Relaxed surfaces of MgZn2O3 (Immm)

Miller indices refer to the conventional cell with roughly a = 3.0 Å, b = 9.0 Å, c = 4.2 Å. A slab's termination, or an adsorbate's site, needn't be the most stable one. Unless it was free, the lattice is the bulk crystal's, which may come from another functional.

A (130) slab (5 Mg, 15 O and 10 Zn atoms), relaxed in r2SCAN:
30
Lattice="4.2451 0 0 -2.1225 6.3736 0 0 0 22.8616" pbc="T T F"
O 2.123 2.135 7.146
O 0 0.003 7.189
Mg 0 2.129 7.206
O 0 4.248 7.158
Zn 2.123 4.269 7.216
Zn 0 6.363 7.212
O 2.123 0.004 9.314
O 0 2.099 9.282
Zn 2.123 2.133 9.29
Zn 0 4.243 9.298
O 2.123 4.27 9.337
Mg 2.123 6.372 9.309
Zn 2.123 0.005 11.441
Zn 0 2.112 11.421
O 2.123 2.142 11.448
O 0 4.245 11.431
Mg 2.123 4.245 11.431
O 2.123 6.349 11.413
O 0 2.112 13.547
O 2.123 4.22 13.525
O 2.123 0.018 13.58
Mg 2.123 2.118 13.553
Zn 0 4.248 13.564
Zn 2.123 6.357 13.572
Zn 0 2.127 15.649
Zn 2.123 4.222 15.646
O 2.123 2.114 15.672
O 0 4.242 15.704
Mg 0 6.362 15.655
O 2.123 6.356 15.715

A (001) slab (5 Mg, 15 O and 10 Zn atoms), relaxed in r2SCAN:
30
Lattice="3.0073 0 0 0 9.0055 0 0 0 22.8101" pbc="T T F"
O 1.504 1.491 7.134
O 1.504 7.514 7.134
Mg 0 0 7.219
Zn 0 2.999 7.177
O 1.504 4.503 7.158
Zn 0 6.007 7.177
O 0 0 9.284
Zn 1.504 1.52 9.27
O 0 3.035 9.29
Mg 1.504 4.503 9.291
O 0 5.971 9.29
Zn 1.504 7.486 9.27
Mg 0 0 11.405
O 1.504 1.469 11.405
Zn 0 2.989 11.405
O 1.504 4.503 11.405
Zn 0 6.017 11.405
O 1.504 7.536 11.405
O 0 0 13.526
Zn 1.504 1.52 13.54
O 0 3.035 13.52
Mg 1.504 4.503 13.519
O 0 5.971 13.52
Zn 1.504 7.486 13.54
Mg 0 0 15.591
Zn 0 2.999 15.633
Zn 0 6.007 15.633
O 1.504 1.491 15.676
O 1.504 4.503 15.653
O 1.504 7.514 15.676

A (150) slab (7 Mg, 21 O and 14 Zn atoms), relaxed in r2SCAN:
42
Lattice="4.2451 0 0 -2.1225 8.7634 0 0 0 24.6357" pbc="T T F"
O 0 5.966 7.13
Zn 2.123 5.988 7.194
O 2.123 7.918 7.726
Mg 0 7.869 7.751
O 2.123 1.083 8.225
Zn 0 1.106 8.268
Zn 2.123 3.035 8.749
O 0 3.042 8.752
Mg 0 5.1 9.013
O 2.123 5.08 9.025
O 0 7.207 9.722
Zn 2.123 7.268 9.756
Zn 2.123 0.534 10.292
O 0 0.553 10.349
Mg 0 2.605 10.796
O 2.123 2.613 10.83
O 0 4.631 11.203
Zn 2.123 4.645 11.275
Zn 0 6.667 11.742
O 2.123 6.681 11.772
Mg 0 0 12.318
O 2.123 0 12.318
O 0 2.082 12.864
Zn 2.123 2.097 12.893
Zn 0 4.118 13.361
O 2.123 4.133 13.432
O 0 6.15 13.805
Mg 2.123 6.159 13.84
Zn 0 8.229 14.344
O 2.123 8.21 14.287
Zn 0 1.495 14.879
O 2.123 1.556 14.914
O 0 3.683 15.611
Mg 2.123 3.663 15.622
Zn 0 5.729 15.886
O 2.123 5.722 15.884
O 0 7.68 16.41
Zn 2.123 7.658 16.368
O 0 0.845 16.91
Mg 2.123 0.895 16.884
Zn 0 2.776 17.441
O 2.123 2.798 17.505
